Relaxed structures from a DFT study of the reaction O-H* + Mn(EtCp)2 → O-Mn(EtCp)* + EtCpH (first ligand exchange) on α-cristobalite SiO2(101) with 4.9 single silanols per nm²

They can include metastable forms and reference structures, such as a clean host or a free molecule. Learned potentials proposed many of the starting structures, and made any amorphous part.

A slab (C7H24MnO64Si32, net moment 3 μB), relaxed in r2SCAN+rVV10 with the first 40 atoms held:
128
Lattice="12.8567 0 0 -2.0524 12.6918 0 0 0 25" pbc="T T F"
H 7.08 2.814 6
H 3.353 5.987 6
H -0.375 9.16 6
H 8.755 12.333 6
H 1.73 0.184 6.474
H 10.859 3.357 6.474
H 7.132 6.53 6.474
H 3.405 9.703 6.474
O 5.86 1.102 7.332
O 2.133 4.275 7.332
O 11.262 7.448 7.332
O 7.535 10.621 7.332
Si 6.589 2.542 7.355
Si 2.862 5.715 7.355
Si -0.866 8.888 7.355
Si 8.264 12.061 7.355
Si 2.254 0.295 7.843
O 9.267 0.518 7.774
Si 11.383 3.467 7.843
O 5.539 3.691 7.774
Si 7.656 6.64 7.843
O 1.812 6.864 7.774
Si 3.929 9.813 7.843
O 10.941 10.037 7.774
O 0 2.816 7.898
O 9.129 5.989 7.898
O 5.402 9.162 7.898
O 1.675 12.335 7.898
Si 5.232 0.017 8.345
O 2.383 1.84 8.29
Si 1.505 3.19 8.345
O 11.512 5.013 8.29
Si 10.634 6.363 8.345
O 7.785 8.186 8.29
Si 6.907 9.536 8.345
O 4.058 11.358 8.29
O 7.806 2.577 8.414
O 4.078 5.75 8.414
O 0.351 8.923 8.414
O 9.481 12.096 8.414
Si 9.106 1.719 8.853
O 10.407 2.675 8.865
Si 5.378 4.894 8.855
O 6.681 5.848 8.863
Si 1.65 8.065 8.854
O 2.954 9.018 8.862
Si 10.781 11.236 8.855
O -0.777 12.197 8.862
O 5.229 0.671 9.818
O 1.52 3.831 9.824
O 10.645 6.999 9.827
O 6.934 10.187 9.819
O 1.456 7.483 10.348
O 8.919 1.145 10.357
O 5.197 4.345 10.365
O 10.597 10.656 10.35
O 0.044 2.191 11.248
O 5.466 8.515 11.212
Si 6.253 9.928 11.249
O 1.716 11.713 11.249
Si 4.537 0.435 11.254
Si 0.836 3.604 11.262
O 9.186 5.35 11.262
Si 9.971 6.769 11.268
O 3.55 1.665 11.599
O -0.176 4.821 11.582
O 8.954 7.981 11.595
O 5.217 11.13 11.575
Si 9.387 1.355 11.895
Si 5.648 4.561 11.907
Si 1.918 7.729 11.884
Si 11.081 10.871 11.886
O 3.39 7.109 12.138
O -0.315 10.263 12.148
O 10.856 0.761 12.169
O 7.115 3.951 12.181
O 2.049 9.289 12.233
O -1.679 12.446 12.237
O 5.743 0.486 12.349
O 9.471 2.918 12.282
O 5.763 6.125 12.301
Si 12.412 1.131 12.383
O 1.988 3.631 12.399
Si 8.667 4.312 12.402
O 11.127 6.797 12.399
Si 4.928 7.505 12.37
O 7.4 9.965 12.387
Si 1.233 10.682 12.439
Si -0.399 5.938 12.738
Si 8.732 9.11 12.739
Si 4.985 12.285 12.671
O 8.332 0.539 12.83
Si 3.316 2.777 12.756
O 4.587 3.777 12.843
O 0.867 6.936 12.831
O 10.001 10.104 12.826
O -0.194 1.798 13.85
O 5.152 8.258 13.808
O 1.519 11.34 13.845
O 8.918 4.984 13.867
O 4.579 11.521 14.094
H 0.721 1.755 14.165
O 2.972 2.079 14.18
H 9.835 4.964 14.176
O -0.75 5.204 14.152
H 6.053 8.204 14.158
O 8.372 8.395 14.16
H 4.816 10.581 14.16
H -0.339 4.35 14.324
H 8.771 7.538 14.341
H 3.497 1.309 14.473
H 6.253 1.965 14.529
Mn 2.783 11.808 15.134
H 7.174 3.164 15.431
C 6.75 2.16 15.484
H 7.576 1.453 15.587
H 4.939 2.746 16.495
H 3.008 1 16.564
C 5.759 2.038 16.642
C 3.828 0.312 16.706
C 5.182 0.666 16.807
H 0.741 11.015 16.85
C 1.662 11.577 16.892
C 3.859 12.145 17.014
C 2.959 11.044 17.134
H 4.937 12.077 17.064
H 3.212 10.028 17.391
H 6.258 2.326 17.574

A slab (C7H24MnO64Si32, net moment 5 μB), relaxed in r2SCAN+rVV10 with the first 40 atoms held:
128
Lattice="12.8567 0 0 -2.0524 12.6918 0 0 0 25" pbc="T T F"
H 7.08 2.814 6
H 3.353 5.987 6
H -0.375 9.16 6
H 8.755 12.333 6
H 1.73 0.184 6.474
H 10.859 3.357 6.474
H 7.132 6.53 6.474
H 3.405 9.703 6.474
O 5.86 1.102 7.332
O 2.133 4.275 7.332
O 11.262 7.448 7.332
O 7.535 10.621 7.332
Si 6.589 2.542 7.355
Si 2.862 5.715 7.355
Si -0.866 8.888 7.355
Si 8.264 12.061 7.355
Si 2.254 0.295 7.843
O 9.267 0.518 7.774
Si 11.383 3.467 7.843
O 5.539 3.691 7.774
Si 7.656 6.64 7.843
O 1.812 6.864 7.774
Si 3.929 9.813 7.843
O 10.941 10.037 7.774
O 0 2.816 7.898
O 9.129 5.989 7.898
O 5.402 9.162 7.898
O 1.675 12.335 7.898
Si 5.232 0.017 8.345
O 2.383 1.84 8.29
Si 1.505 3.19 8.345
O 11.512 5.013 8.29
Si 10.634 6.363 8.345
O 7.785 8.186 8.29
Si 6.907 9.536 8.345
O 4.058 11.358 8.29
O 7.806 2.577 8.414
O 4.078 5.75 8.414
O 0.351 8.923 8.414
O 9.481 12.096 8.414
Si 9.105 1.72 8.851
O 10.407 2.675 8.864
Si 5.377 4.892 8.858
O 6.681 5.846 8.864
Si 1.65 8.069 8.86
O 2.958 9.017 8.861
Si 10.778 11.237 8.853
O -0.776 12.193 8.863
O 5.269 0.652 9.824
O 1.52 3.829 9.825
O 10.642 6.993 9.829
O 6.944 10.17 9.823
O 10.562 10.668 10.348
O 8.912 1.146 10.351
O 5.18 4.337 10.366
O 1.456 7.542 10.377
Si 4.557 0.383 11.243
O 0.033 2.182 11.236
O 5.475 8.489 11.223
Si 6.252 9.911 11.247
O 1.721 11.666 11.191
Si 0.838 3.589 11.262
O 9.165 5.345 11.255
Si 9.961 6.758 11.268
O 5.219 11.117 11.55
O 3.554 1.611 11.55
O -0.163 4.811 11.594
O 8.95 7.974 11.596
Si 9.369 1.356 11.89
Si 5.618 4.527 11.916
Si 1.896 7.766 11.926
Si 11.047 10.876 11.882
O -0.346 10.261 12.106
O 10.839 0.759 12.159
O 7.096 3.939 12.176
O 3.371 7.155 12.176
O 9.459 2.919 12.279
O 5.71 6.089 12.325
O -1.698 12.446 12.254
O 5.719 0.397 12.385
Si 12.39 1.135 12.377
O 1.996 3.582 12.392
Si 8.646 4.308 12.397
O 11.116 6.775 12.4
Si 4.924 7.495 12.39
O 2.003 9.314 12.359
O 7.39 9.953 12.396
Si 1.181 10.72 12.423
Si 3.31 2.696 12.727
Si -0.407 5.926 12.747
Si 8.722 9.097 12.745
Si 5 12.237 12.691
O 8.313 0.542 12.815
O 4.57 3.708 12.843
O 0.847 6.938 12.846
O 9.984 10.101 12.831
O -0.228 1.821 13.838
O 5.186 8.241 13.825
O 1.392 11.518 13.782
O 8.889 4.988 13.859
H 3.116 0.932 14.079
O 2.984 1.896 14.109
H 5.028 10.529 14.148
O 4.706 11.443 14.109
H 0.679 1.777 14.17
H 9.8 4.953 14.185
O -0.753 5.187 14.158
H 6.092 8.168 14.162
O 8.366 8.374 14.161
H -0.381 4.31 14.305
H 8.76 7.513 14.335
H 6.124 1.838 14.493
Mn 2.668 11.61 15.225
H 6.885 3.185 15.332
C 6.547 2.153 15.45
H 7.426 1.536 15.651
H 4.629 2.624 16.307
C 5.51 2.032 16.565
C 5.075 0.626 16.856
H 2.857 0.801 16.902
C 3.734 0.182 17.031
C 3.867 12.202 17.106
H 4.946 12.204 17.071
C 3.049 11.077 17.414
C 1.694 11.504 17.376
H 5.919 2.469 17.483
H 0.828 10.884 17.558
H 3.4 10.09 17.681

A slab (C7H24MnO64Si32, net moment 3 μB), relaxed in r2SCAN+rVV10 with the first 40 atoms held:
128
Lattice="12.8567 0 0 -2.0524 12.6918 0 0 0 25" pbc="T T F"
H 7.08 2.814 6
H 3.353 5.987 6
H -0.375 9.16 6
H 8.755 12.333 6
H 1.73 0.184 6.474
H 10.859 3.357 6.474
H 7.132 6.53 6.474
H 3.405 9.703 6.474
O 5.86 1.102 7.332
O 2.133 4.275 7.332
O 11.262 7.448 7.332
O 7.535 10.621 7.332
Si 6.589 2.542 7.355
Si 2.862 5.715 7.355
Si -0.866 8.888 7.355
Si 8.264 12.061 7.355
Si 2.254 0.295 7.843
O 9.267 0.518 7.774
Si 11.383 3.467 7.843
O 5.539 3.691 7.774
Si 7.656 6.64 7.843
O 1.812 6.864 7.774
Si 3.929 9.813 7.843
O 10.941 10.037 7.774
O 0 2.816 7.898
O 9.129 5.989 7.898
O 5.402 9.162 7.898
O 1.675 12.335 7.898
Si 5.232 0.017 8.345
O 2.383 1.84 8.29
Si 1.505 3.19 8.345
O 11.512 5.013 8.29
Si 10.634 6.363 8.345
O 7.785 8.186 8.29
Si 6.907 9.536 8.345
O 4.058 11.358 8.29
O 7.806 2.577 8.414
O 4.078 5.75 8.414
O 0.351 8.923 8.414
O 9.481 12.096 8.414
Si 9.104 1.717 8.859
O 10.407 2.675 8.862
Si 5.379 4.894 8.853
O 6.681 5.848 8.865
Si 1.651 8.068 8.852
O 2.955 9.017 8.865
Si 10.775 11.238 8.852
O -0.775 12.189 8.864
O 5.263 0.635 9.835
O 1.523 3.817 9.831
O 10.658 6.998 9.827
O 6.949 10.195 9.807
O 10.541 10.667 10.346
O 8.91 1.155 10.358
O 5.181 4.352 10.364
O 1.458 7.511 10.361
O 0.06 2.15 11.249
O 9.212 5.316 11.238
O 5.456 8.536 11.172
Si 6.235 9.972 11.226
O 1.684 11.703 11.226
Si 4.597 0.39 11.283
Si 0.854 3.562 11.273
Si 9.983 6.741 11.264
O 5.219 11.172 11.521
O 3.609 1.635 11.595
O -0.155 4.781 11.608
O 8.95 7.937 11.593
Si 9.343 1.334 11.912
Si 5.641 4.56 11.903
Si 1.899 7.735 11.901
Si 11.014 10.855 11.883
O -0.369 10.235 12.078
O 10.831 0.75 12.152
O 7.112 3.968 12.16
O 3.385 7.155 12.17
O 9.459 2.903 12.305
O 5.747 6.135 12.289
Si 4.937 7.522 12.314
O 2.008 9.294 12.305
O -1.718 12.414 12.287
O 5.716 0.349 12.44
Si 12.377 1.115 12.387
O 2.01 3.578 12.404
Si 8.669 4.301 12.39
O 11.141 6.765 12.395
O 7.392 9.947 12.355
Si 1.157 10.672 12.362
Si 8.694 9.072 12.722
O 8.296 0.541 12.838
Si 3.351 2.735 12.751
O 4.586 3.78 12.846
Si -0.393 5.904 12.751
O 0.869 6.917 12.844
O 9.976 10.05 12.835
Si 5.002 12.171 12.809
O -0.241 1.811 13.845
O 8.895 5.021 13.84
O 5.226 8.285 13.766
O 1.327 11.382 13.815
H 6.167 8.302 14.027
O 8.269 8.334 14.12
O 4.849 11.336 14.137
H 0.66 1.75 14.19
O 3.038 1.994 14.167
H 9.794 4.969 14.192
O -0.721 5.184 14.175
H 3.385 1.099 14.27
H -0.386 4.289 14.304
H 8.624 7.451 14.276
H 2.078 11.049 14.344
H 3.267 6.113 14.589
Mn 4.286 9.757 14.967
H 3.801 4.751 15.572
C 3.415 5.769 15.615
H 1.887 8.074 15.629
H 5.369 6.633 15.924
H 2.435 5.736 16.096
C 2.686 8.636 16.091
C 2.687 10.034 16.328
H 1.831 10.69 16.272
C 4.374 6.674 16.379
C 3.941 8.103 16.496
C 3.976 10.356 16.916
C 4.729 9.154 17.039
H 4.293 11.342 17.218
H 4.506 6.288 17.396
H 5.716 9.047 17.461

A slab (C7H24MnO64Si32, net moment 5 μB), relaxed in r2SCAN+rVV10 with the first 40 atoms held:
128
Lattice="12.8567 0 0 -2.0524 12.6918 0 0 0 25" pbc="T T F"
H 7.08 2.814 6
H 3.353 5.987 6
H -0.375 9.16 6
H 8.755 12.333 6
H 1.73 0.184 6.474
H 10.859 3.357 6.474
H 7.132 6.53 6.474
H 3.405 9.703 6.474
O 5.86 1.102 7.332
O 2.133 4.275 7.332
O 11.262 7.448 7.332
O 7.535 10.621 7.332
Si 6.589 2.542 7.355
Si 2.862 5.715 7.355
Si -0.866 8.888 7.355
Si 8.264 12.061 7.355
Si 2.254 0.295 7.843
O 9.267 0.518 7.774
Si 11.383 3.467 7.843
O 5.539 3.691 7.774
Si 7.656 6.64 7.843
O 1.812 6.864 7.774
Si 3.929 9.813 7.843
O 10.941 10.037 7.774
O 0 2.816 7.898
O 9.129 5.989 7.898
O 5.402 9.162 7.898
O 1.675 12.335 7.898
Si 5.232 0.017 8.345
O 2.383 1.84 8.29
Si 1.505 3.19 8.345
O 11.512 5.013 8.29
Si 10.634 6.363 8.345
O 7.785 8.186 8.29
Si 6.907 9.536 8.345
O 4.058 11.358 8.29
O 7.806 2.577 8.414
O 4.078 5.75 8.414
O 0.351 8.923 8.414
O 9.481 12.096 8.414
Si 10.774 11.238 8.85
Si 9.105 1.717 8.859
O 10.407 2.676 8.861
Si 5.379 4.891 8.85
O 6.679 5.848 8.865
Si 1.652 8.07 8.854
O 2.956 9.02 8.864
O -0.775 12.187 8.866
O 5.257 0.637 9.832
O 1.523 3.821 9.83
O 10.662 7.002 9.825
O 6.938 10.189 9.812
O 5.183 4.318 10.349
O 10.528 10.66 10.338
O 8.922 1.154 10.359
O 1.474 7.535 10.374
O 9.208 5.324 11.229
O 5.454 8.555 11.22
Si 6.24 9.985 11.245
Si 4.605 0.407 11.288
O 0.08 2.149 11.257
Si 0.861 3.568 11.276
Si 9.984 6.745 11.26
O 1.702 11.712 11.258
O 5.236 11.195 11.546
O 3.6 1.641 11.593
O -0.151 4.783 11.613
O 8.953 7.944 11.589
Si 9.369 1.343 11.908
Si 5.655 4.536 11.882
Si 1.915 7.744 11.917
Si 11.025 10.842 11.866
O -0.359 10.206 12.025
O 10.853 0.748 12.148
O 7.127 3.942 12.139
O 5.764 6.114 12.231
O 3.398 7.161 12.192
O 9.495 2.915 12.286
Si 4.961 7.5 12.337
O -1.696 12.401 12.267
O 5.738 0.401 12.427
Si 12.402 1.103 12.386
O 2.02 3.595 12.405
Si 8.679 4.298 12.376
O 11.14 6.766 12.394
O 2.015 9.3 12.358
O 7.41 9.962 12.362
Si 1.149 10.671 12.365
Si 8.706 9.076 12.721
O 8.319 0.57 12.846
Si 3.355 2.744 12.751
O 4.603 3.773 12.842
Si -0.391 5.91 12.751
O 0.87 6.925 12.841
O 9.998 10.044 12.836
Si 5.013 12.215 12.818
O 8.895 5.016 13.828
O 5.273 8.171 13.818
O 1.263 11.428 13.802
O -0.211 1.776 13.852
H 6.225 8.206 14.039
O 8.288 8.335 14.12
H 0.697 1.731 14.182
O 3.035 2.006 14.166
H 9.788 4.951 14.192
O -0.722 5.204 14.18
O 4.824 11.409 14.158
H 3.416 1.128 14.289
H -0.335 4.339 14.35
H 8.656 7.457 14.278
H 2.972 6.074 14.47
H 1.605 10.936 14.561
Mn 4.197 9.824 15.003
H 1.611 8.114 15.416
H 3.407 4.692 15.475
C 3.055 5.725 15.5
H 2.052 5.73 15.932
H 5.01 6.541 15.88
C 2.378 8.616 15.99
C 4.006 6.592 16.314
H 1.46 10.621 16.42
C 3.577 8.024 16.46
C 2.31 9.953 16.489
C 4.271 9.022 17.205
C 3.478 10.197 17.244
H 4.101 6.17 17.321
H 5.215 8.88 17.713
H 3.732 11.119 17.744

A slab (C7H24MnO64Si32, net moment 5 μB), relaxed in r2SCAN+rVV10 with the first 40 atoms held:
128
Lattice="12.8567 0 0 -2.0524 12.6918 0 0 0 25" pbc="T T F"
H 7.08 2.814 6
H 3.353 5.987 6
H -0.375 9.16 6
H 8.755 12.333 6
H 1.73 0.184 6.474
H 10.859 3.357 6.474
H 7.132 6.53 6.474
H 3.405 9.703 6.474
O 5.86 1.102 7.332
O 2.133 4.275 7.332
O 11.262 7.448 7.332
O 7.535 10.621 7.332
Si 6.589 2.542 7.355
Si 2.862 5.715 7.355
Si -0.866 8.888 7.355
Si 8.264 12.061 7.355
Si 2.254 0.294 7.843
O 9.266 0.518 7.774
Si 11.383 3.467 7.843
O 5.539 3.691 7.774
Si 7.656 6.64 7.843
O 1.812 6.864 7.774
Si 3.929 9.813 7.843
O 10.942 10.037 7.774
O 0 2.816 7.898
O 9.129 5.989 7.898
O 5.402 9.162 7.898
O 1.675 12.335 7.898
Si 5.232 0.017 8.345
O 2.383 1.84 8.29
Si 1.505 3.19 8.345
O 11.512 5.013 8.29
Si 10.634 6.363 8.345
O 7.785 8.186 8.29
Si 6.907 9.536 8.345
O 4.058 11.358 8.29
O 7.806 2.577 8.414
O 4.078 5.75 8.414
O 0.351 8.923 8.414
O 9.48 12.096 8.414
Si 9.106 1.72 8.85
O 10.407 2.676 8.864
Si 5.376 4.889 8.855
O 6.678 5.847 8.865
Si 1.652 8.069 8.859
O 2.957 9.018 8.862
Si 10.777 11.238 8.851
O -0.776 12.192 8.864
O 5.286 0.664 9.816
O 1.523 3.825 9.829
O 10.65 6.999 9.827
O 6.913 10.166 9.832
O 5.18 4.298 10.347
O 10.545 10.667 10.343
O 8.923 1.144 10.35
O 1.47 7.537 10.376
O 1.742 11.662 11.149
Si 4.563 0.389 11.226
O 0.042 2.178 11.242
O 9.159 5.358 11.238
Si 0.852 3.582 11.271
Si 9.967 6.762 11.264
O 5.474 8.509 11.281
Si 6.253 9.928 11.28
O 3.541 1.602 11.523
O -0.146 4.806 11.609
O 8.962 7.982 11.598
O 5.237 11.14 11.622
Si 9.391 1.373 11.883
Si 5.629 4.493 11.892
Si 1.913 7.759 11.923
Si 11.054 10.872 11.867
O -0.333 10.254 12.049
O 7.113 3.91 12.148
O 10.851 0.756 12.164
O 9.501 2.939 12.25
O 3.38 7.143 12.196
O -1.683 12.439 12.245
O 5.723 6.06 12.263
O 2.016 9.312 12.348
O 5.708 0.419 12.379
Si 12.404 1.127 12.381
O 2.007 3.565 12.405
Si 8.655 4.309 12.375
O 11.119 6.765 12.399
Si 4.941 7.462 12.41
O 7.418 9.969 12.405
Si 1.189 10.719 12.371
Si 3.323 2.671 12.723
Si 8.742 9.102 12.749
Si 5 12.3 12.721
O 8.322 0.596 12.824
O 4.588 3.678 12.828
Si -0.397 5.928 12.751
O 0.853 6.946 12.842
O 10.014 10.094 12.838
O 1.4 11.517 13.735
O -0.208 1.797 13.847
O 8.887 4.987 13.84
O 5.216 8.099 13.883
H 3.186 0.886 14.047
O 3.015 1.844 14.091
H 0.701 1.745 14.175
H 9.792 4.94 14.177
O -0.733 5.206 14.174
H 6.14 8.094 14.171
O 8.388 8.382 14.168
O 4.688 11.616 14.193
H -0.343 4.341 14.337
H 8.792 7.526 14.348
H -0.287 9.24 14.614
H 5.366 11.032 14.551
Mn 2.623 10.983 15.131
H -1.138 7.836 15.264
H 1.312 7.481 15.455
C -0.483 8.67 15.524
H 3.739 8.326 16.025
C 0.811 8.159 16.152
H -1.032 9.32 16.209
C 3.191 9.154 16.451
C 1.774 9.231 16.565
H 0.563 7.552 17.031
C 3.755 10.334 17.009
H 4.808 10.554 17.113
C 1.469 10.472 17.178
H 0.479 10.848 17.388
C 2.684 11.159 17.444
H 2.778 12.12 17.929

A slab (C7H24MnO64Si32, net moment 5 μB), relaxed in r2SCAN+rVV10 with the first 40 atoms held:
128
Lattice="12.8567 0 0 -2.0524 12.6918 0 0 0 25" pbc="T T F"
H 7.08 2.814 6
H 3.353 5.987 6
H -0.375 9.16 6
H 8.755 12.333 6
H 1.73 0.184 6.474
H 10.859 3.357 6.474
H 7.132 6.53 6.474
H 3.405 9.703 6.474
O 5.86 1.102 7.332
O 2.133 4.275 7.332
O 11.262 7.448 7.332
O 7.535 10.621 7.332
Si 6.589 2.542 7.355
Si 2.862 5.715 7.355
Si -0.866 8.888 7.355
Si 8.264 12.061 7.355
Si 2.254 0.294 7.843
O 9.266 0.518 7.774
Si 11.383 3.467 7.843
O 5.539 3.691 7.774
Si 7.656 6.64 7.843
O 1.812 6.864 7.774
Si 3.929 9.813 7.843
O 10.942 10.037 7.774
O 0 2.816 7.898
O 9.129 5.989 7.898
O 5.402 9.162 7.898
O 1.675 12.335 7.898
Si 5.232 0.017 8.345
O 2.383 1.84 8.29
Si 1.505 3.19 8.345
O 11.512 5.013 8.29
Si 10.634 6.363 8.345
O 7.785 8.186 8.29
Si 6.907 9.536 8.345
O 4.058 11.358 8.29
O 7.806 2.577 8.414
O 4.078 5.75 8.414
O 0.351 8.923 8.414
O 9.48 12.096 8.414
Si 10.776 11.239 8.846
Si 9.107 1.718 8.853
O 10.408 2.676 8.864
Si 5.378 4.895 8.856
O 6.682 5.846 8.864
Si 1.647 8.064 8.851
O 2.952 9.018 8.866
O -0.773 12.189 8.865
O 1.54 3.85 9.811
O 10.647 7.006 9.826
O 6.983 10.164 9.82
O 5.224 0.615 9.854
O 8.933 1.139 10.35
O 1.427 7.486 10.343
O 10.547 10.664 10.335
O 5.192 4.352 10.37
O 0.145 2.125 11.206
Si 0.885 3.564 11.248
O 5.481 8.532 11.233
Si 4.649 0.391 11.35
O 9.243 5.341 11.276
Si 10.014 6.766 11.288
Si 6.307 9.928 11.257
O 1.785 11.681 11.389
O 5.309 11.16 11.533
O -0.165 4.735 11.606
O 3.653 1.61 11.732
O 8.998 7.962 11.658
Si 11.086 10.845 11.846
Si 9.44 1.344 11.875
Si 5.698 4.567 11.895
Si 1.947 7.645 11.866
O 3.43 7.034 12.017
O -0.315 10.163 11.985
O 10.922 0.739 12.094
O 7.158 3.92 12.114
O -1.604 12.404 12.243
Si 12.471 1.091 12.342
O 9.542 2.91 12.253
O 5.814 6.125 12.308
O 2.053 9.198 12.307
O 5.845 0.383 12.435
O 2.055 3.598 12.358
Si 8.705 4.284 12.384
O 11.203 6.771 12.384
Si 4.946 7.488 12.354
O 7.449 9.919 12.397
Si 1.196 10.566 12.393
Si -0.365 5.869 12.747
O 8.418 0.558 12.846
Si 3.387 2.801 12.795
O 0.934 6.831 12.833
Si 8.79 9.103 12.797
O 10.055 10.107 12.843
Si 5.124 12.196 12.767
O 4.661 3.792 12.871
O -0.172 1.785 13.807
O 5.131 8.143 13.83
O 8.856 4.907 13.876
H 5.018 9.1 13.927
O 1.285 11.196 13.894
O 5.006 11.353 14.123
H 0.725 1.749 14.164
H 9.748 5.125 14.173
O -0.708 5.154 14.169
O 3.008 2.234 14.273
H -0.428 4.237 14.27
O 8.655 8.475 14.281
H 7.89 7.914 14.441
H 0.989 10.629 14.609
H 5.865 2.073 14.758
H 3.686 2.178 14.95
H 8.513 2.57 15.303
C 5.938 1.557 15.708
H 4.056 0.348 15.816
Mn 4.844 12.074 15.83
C 4.987 0.661 16.268
C 8.277 2.482 16.366
H 7.222 4.376 16.432
C 7.077 1.606 16.551
H 9.144 2.022 16.848
H 8.936 4.5 16.821
C 8.047 3.881 16.945
C 5.535 0.138 17.464
C 6.835 0.711 17.633
H 7.808 3.827 18.009
H 3.002 12.135 18.137
H 7.496 0.55 18.474
